Relaxed structures: AgAl with Au on 2 of 10 Ag sites and Sb on 2 of 10 Al sites

The cell and atoms relaxed within their starting symmetry. The learned potential PET-MAD chose the sites of any additives.

The crystal (Ag8Al8Au2Sb2), relaxed in r2SCAN:
20
Lattice="5.2462 0.0028 0.0043 2.6267 7.6959 -0.0045 1.7558 3.0719 8.803" pbc="T T T"
Al 0.885 1.77 1.142
Al 3.457 3.115 1.112
Al 6.092 4.574 1.12
Sb 6.351 7.728 1.112
Al 3.516 5.918 1.161
Au 2.538 4.585 3.145
Ag 5.131 3.076 3.234
Ag 2.588 1.596 3.318
Ag 5.254 6.123 3.273
Ag 8.11 7.696 3.291
Ag 1.553 3.136 5.52
Ag 4.336 4.649 5.523
Ag 7.077 6.141 5.511
Ag 7.046 9.157 5.525
Au 4.496 7.677 5.674
Al 6.113 4.838 7.638
Sb 3.294 3.067 7.716
Al 3.529 6.208 7.674
Al 6.174 7.632 7.688
Al 8.746 9.021 7.65
